Relaxed surfaces of ZrSc2S4 (I4/mmm)

Miller indices refer to the conventional cell with roughly a = 5.2 Å, c = 10.3 Å. A slab's termination, or an adsorbate's site, needn't be the most stable one. Unless it was free, the lattice is the bulk crystal's, which may come from another functional.

A (100) slab (16 S, 8 Sc and 4 Zr atoms), relaxed in r2SCAN:
28
Lattice="5.1516 0 0 0 10.3243 0 0 0 22.7274" pbc="T T F"
S 2.576 0 7.184
S 0 2.525 7.388
S 2.576 5.162 7.422
S 0 7.799 7.388
Sc 2.576 2.702 7.639
Sc 2.576 7.622 7.639
Zr 0 0 7.797
Zr 2.576 5.162 9.998
S 2.576 2.509 10.069
Sc 0 2.595 10.088
S 0 5.162 10.064
Sc 0 7.73 10.088
S 2.576 7.815 10.069
S 0 0 10.156
Sc 2.576 2.568 12.64
S 2.576 5.162 12.571
Sc 2.576 7.757 12.64
Zr 0 0 12.729
S 2.576 0 12.663
S 0 2.653 12.658
S 0 7.671 12.658
Zr 2.576 5.162 14.93
Sc 0 2.46 15.088
Sc 0 7.864 15.088
S 0 0 15.305
S 2.576 2.637 15.339
S 2.576 7.687 15.339
S 0 5.162 15.543

A (001) slab (12 S, 6 Sc and 3 Zr atoms), relaxed in r2SCAN with the first 7 atoms held:
21
Lattice="5.1516 0 0 0 5.1516 0 0 0 27.9649" pbc="T T F"
S 2.576 0 12.662
S 0 2.576 12.662
Zr 2.576 2.576 12.662
S 0 0 15.184
Sc 2.576 0 15.243
Sc 0 2.576 15.243
S 2.576 2.576 15.303
S 2.576 0 7.502
S 0 2.576 7.502
Zr 0 0 7.651
Sc 2.576 0 10.044
Sc 0 2.576 10.044
S 2.576 2.576 10.048
S 0 0 10.163
S 2.576 0 17.794
S 0 2.576 17.794
Zr 0 0 17.884
Sc 2.576 0 20.211
Sc 0 2.576 20.211
S 0 0 20.598
S 2.576 2.576 20.752

A (100) slab with O added as an adsorbate (1 O, 12 S, 6 Sc and 3 Zr atoms), relaxed in RPBE with the first 14 atoms held:
22
Lattice="5.2029 0 0 0 10.4358 0 0 0 20.2029" pbc="T T F"
S 2.601 0 5.878
S 0 2.551 6.108
S 0 7.885 6.108
S 2.601 5.218 6.203
Sc 2.601 2.755 6.392
Sc 2.601 7.68 6.392
Zr 0 0 6.456
S 0 0 8.851
S 2.601 2.544 8.851
Sc 0 2.648 8.851
S 0 5.218 8.851
Zr 2.601 5.218 8.851
Sc 0 7.788 8.851
S 2.601 7.892 8.851
Sc 2.6 2.712 11.342
Sc 2.6 7.724 11.342
S 5.2 2.536 11.496
S 2.598 5.218 11.462
S 5.2 7.9 11.497
S 2.599 -0.001 11.765
Zr 5.201 0.001 12.351
O 5.201 0.005 14.1

A (100) slab with O added as an adsorbate (1 O, 12 S, 6 Sc and 3 Zr atoms), relaxed in RPBE with the first 14 atoms held:
22
Lattice="5.2029 0 0 0 10.4358 0 0 0 20.2029" pbc="T T F"
S 2.601 0 5.878
S 0 2.551 6.108
S 0 7.885 6.108
S 2.601 5.218 6.203
Sc 2.601 2.755 6.392
Sc 2.601 7.68 6.392
Zr 0 0 6.456
S 0 0 8.851
S 2.601 2.544 8.851
Sc 0 2.648 8.851
S 0 5.218 8.851
Zr 2.601 5.218 8.851
Sc 0 7.788 8.851
S 2.601 7.892 8.851
O 0.214 2.213 10.811
Sc 2.593 7.715 11.305
S 5.199 8.136 11.544
S 2.629 0.136 11.649
S 2.523 5.195 11.551
Zr 5.097 0.367 11.714
Sc 1.785 2.806 11.864
S 0.436 1.686 13.674

A (100) slab (12 S, 6 Sc and 3 Zr atoms), relaxed in RPBE with the first 14 atoms held:
21
Lattice="5.2029 0 0 0 10.4358 0 0 0 20.2029" pbc="T T F"
S 2.601 0 5.878
S 0 2.551 6.108
S 0 7.885 6.108
S 2.601 5.218 6.203
Sc 2.601 2.755 6.392
Sc 2.601 7.68 6.392
Zr 0 0 6.456
S 0 0 8.851
S 2.601 2.544 8.851
Sc 0 2.648 8.851
S 0 5.218 8.851
Zr 2.601 5.218 8.851
Sc 0 7.788 8.851
S 2.601 7.892 8.851
Zr 0 0 11.25
Sc 2.601 2.75 11.311
Sc 2.601 7.686 11.311
S 2.601 5.218 11.495
S 0.001 2.549 11.594
S 0.001 7.888 11.594
S 2.602 0 11.81

A (100) slab with CO added as an adsorbate (1 C, 1 O, 12 S, 6 Sc and 3 Zr atoms), relaxed in RPBE with the first 14 atoms held:
23
Lattice="5.2029 0 0 0 10.4358 0 0 0 20.2029" pbc="T T F"
S 2.601 0 5.878
S 0 2.551 6.108
S 0 7.885 6.108
S 2.601 5.218 6.203
Sc 2.601 2.755 6.392
Sc 2.601 7.68 6.392
Zr 0 0 6.456
S 0 0 8.851
S 2.601 2.544 8.851
Sc 0 2.648 8.851
S 0 5.218 8.851
Zr 2.601 5.218 8.851
Sc 0 7.788 8.851
S 2.601 7.892 8.851
Sc 2.604 2.754 11.305
Sc 2.604 7.68 11.305
Zr 0.003 0 11.39
S 0.003 2.599 11.541
S 2.605 5.217 11.49
S 0.003 7.836 11.54
S 2.605 -0.001 11.703
C 0.008 10.429 13.71
O 0.012 10.423 14.862

A (100) slab with CO added as an adsorbate (1 C, 1 O, 12 S, 6 Sc and 3 Zr atoms), relaxed in RPBE with the first 14 atoms held:
23
Lattice="5.2029 0 0 0 10.4358 0 0 0 20.2029" pbc="T T F"
S 2.601 0 5.878
S 0 2.551 6.108
S 0 7.885 6.108
S 2.601 5.218 6.203
Sc 2.601 2.755 6.392
Sc 2.601 7.68 6.392
Zr 0 0 6.456
S 0 0 8.851
S 2.601 2.544 8.851
Sc 0 2.648 8.851
S 0 5.218 8.851
Zr 2.601 5.218 8.851
Sc 0 7.788 8.851
S 2.601 7.892 8.851
Zr 0 10.425 11.248
Sc 2.602 7.731 11.31
Sc 2.602 2.789 11.388
S 2.601 5.271 11.482
S 0 2.535 11.556
S 0 7.881 11.589
S 2.601 10.411 11.794
C 2.596 3.023 13.726
O 2.589 3.236 14.852
